Relaxed surfaces of Ta3C6Ti6Au4 (R-3m)

Miller indices refer to the conventional cell with roughly a = 3.1 Å, c = 90.1 Å. A slab's termination, or an adsorbate's site, needn't be the most stable one. Unless it was free, the lattice is the bulk crystal's, which may come from another functional.

A (0001) slab (4 Au, 6 C, 3 Ta and 6 Ti atoms), relaxed in RPBE:
19
Lattice="3.152 0 0 -1.576 2.7297 0 0 0 42.7499" pbc="T T F"
Au 0 0 7.491
Ti 0 1.82 9.63
C 1.576 0.91 10.687
Ta 0 0 12.028
C 0 1.82 13.371
Ti 1.576 0.91 14.437
Au 0 0 16.702
Ti 1.576 0.91 18.96
C 0 1.82 20.036
Ta 0 0 21.375
C 1.576 0.91 22.714
Ti 0 1.82 23.789
Au 0 0 26.048
Ti 0 1.82 28.312
C 1.576 0.91 29.379
Ta 0 0 30.722
C 0 1.82 32.063
Ti 1.576 0.91 33.119
Au 0 0 35.258

A (0001) slab with H added as an adsorbate (16 Au, 24 C, 1 H, 12 Ta and 24 Ti atoms), relaxed in RPBE with the first 40 atoms held:
77
Lattice="6.3039 0 0 -3.152 5.4593 0 0 0 42.7499" pbc="T T F"
Au 0 0 6.241
Au 3.152 0 6.241
Au -1.576 2.73 6.241
Au 1.576 2.73 6.241
Ti 0 1.82 8.38
Ti 3.152 1.82 8.38
Ti -1.576 4.549 8.38
Ti 1.576 4.549 8.38
C 1.576 0.91 9.437
C 4.728 0.91 9.437
C 0 3.64 9.437
C 3.152 3.64 9.437
Ta 0 0 10.778
Ta 3.152 0 10.778
Ta -1.576 2.73 10.778
Ta 1.576 2.73 10.778
C 0 1.82 12.121
C 3.152 1.82 12.121
C -1.576 4.549 12.121
C 1.576 4.549 12.121
Ti 1.576 0.91 13.187
Ti 4.728 0.91 13.187
Ti 0 3.64 13.187
Ti 3.152 3.64 13.187
Au 0 0 15.452
Au 3.152 0 15.452
Au -1.576 2.73 15.452
Au 1.576 2.73 15.452
Ti 1.576 0.91 17.71
Ti 4.728 0.91 17.71
Ti 0 3.64 17.71
Ti 3.152 3.64 17.71
C 0 1.82 18.786
C 3.152 1.82 18.786
C -1.576 4.549 18.786
C 1.576 4.549 18.786
Ta 0 0 20.125
Ta 3.152 0 20.125
Ta -1.576 2.73 20.125
Ta 1.576 2.73 20.125
C 1.576 0.91 21.464
C 4.728 0.91 21.464
C 0 3.64 21.464
C 3.152 3.639 21.464
Ti 0 1.82 22.541
Ti 3.152 1.82 22.541
Ti -1.576 4.55 22.541
Ti 1.576 4.55 22.541
Au 0 0 24.799
Au 3.152 0 24.795
Au -1.576 2.73 24.795
Au 1.576 2.73 24.795
Ti 0 1.82 27.05
Ti 3.152 1.82 27.054
Ti -1.576 4.549 27.05
Ti 1.576 4.549 27.05
C 1.577 0.91 28.122
C 4.727 0.91 28.122
C 0 3.64 28.127
C 3.152 3.639 28.122
Ta 0 0 29.461
Ta 3.152 0.001 29.468
Ta 1.577 2.729 29.468
Ta 4.727 2.729 29.468
C 0 1.821 30.797
C 3.152 1.82 30.804
C -1.575 4.549 30.797
C 1.575 4.549 30.797
Ti 1.559 0.9 31.873
Ti 4.745 0.9 31.873
Ti 0 3.64 31.86
Ti 3.152 3.66 31.873
Au 3.152 0.008 33.973
Au 1.582 2.726 33.973
Au 4.721 2.726 33.973
Au 0 0 34.144
H 0 0 35.805

A (0001) slab with H added as an adsorbate (16 Au, 24 C, 1 H, 12 Ta and 24 Ti atoms), relaxed in RPBE with the first 40 atoms held:
77
Lattice="6.3039 0 0 -3.152 5.4593 0 0 0 42.7499" pbc="T T F"
Au 0 0 6.241
Au 3.152 0 6.241
Au -1.576 2.73 6.241
Au 1.576 2.73 6.241
Ti 0 1.82 8.38
Ti 3.152 1.82 8.38
Ti -1.576 4.549 8.38
Ti 1.576 4.549 8.38
C 1.576 0.91 9.437
C 4.728 0.91 9.437
C 0 3.64 9.437
C 3.152 3.64 9.437
Ta 0 0 10.778
Ta 3.152 0 10.778
Ta -1.576 2.73 10.778
Ta 1.576 2.73 10.778
C 0 1.82 12.121
C 3.152 1.82 12.121
C -1.576 4.549 12.121
C 1.576 4.549 12.121
Ti 1.576 0.91 13.187
Ti 4.728 0.91 13.187
Ti 0 3.64 13.187
Ti 3.152 3.64 13.187
Au 0 0 15.452
Au 3.152 0 15.452
Au -1.576 2.73 15.452
Au 1.576 2.73 15.452
Ti 1.576 0.91 17.71
Ti 4.728 0.91 17.71
Ti 0 3.64 17.71
Ti 3.152 3.64 17.71
C 0 1.82 18.786
C 3.152 1.82 18.786
C -1.576 4.549 18.786
C 1.576 4.549 18.786
Ta 0 0 20.125
Ta 3.152 0 20.125
Ta -1.576 2.73 20.125
Ta 1.576 2.73 20.125
C 1.576 0.91 21.463
C 4.728 0.91 21.464
C 0 3.639 21.464
C 3.152 3.639 21.464
Ti 0 1.819 22.54
Ti 3.151 1.819 22.54
Ti -1.577 4.549 22.54
Ti 1.575 4.549 22.541
Au 1.572 2.727 24.791
Au 4.724 2.727 24.792
Au -0.004 5.457 24.791
Au 3.147 5.457 24.791
Ti -0.009 1.815 27.048
Ti 3.144 1.815 27.048
Ti -1.585 4.544 27.048
Ti 1.567 4.544 27.05
C 1.567 0.905 28.117
C 4.719 0.905 28.118
C -0.009 3.634 28.118
C 3.143 3.634 28.118
Ta 1.567 2.722 29.462
Ta 4.719 2.725 29.462
Ta -0.011 5.455 29.462
Ta 3.145 5.455 29.462
C -0.003 1.811 30.811
C 3.137 1.811 30.811
C 1.567 4.544 30.792
C -1.585 4.551 30.811
Ti 4.719 0.904 31.85
Ti 3.142 3.634 31.85
Ti 1.567 0.905 31.887
Ti -0.009 3.634 31.85
Au 4.718 2.724 33.965
H 1.567 0.905 34.102
Au 1.566 2.849 34.053
Au 0.098 5.391 34.053
Au 3.032 5.39 34.051
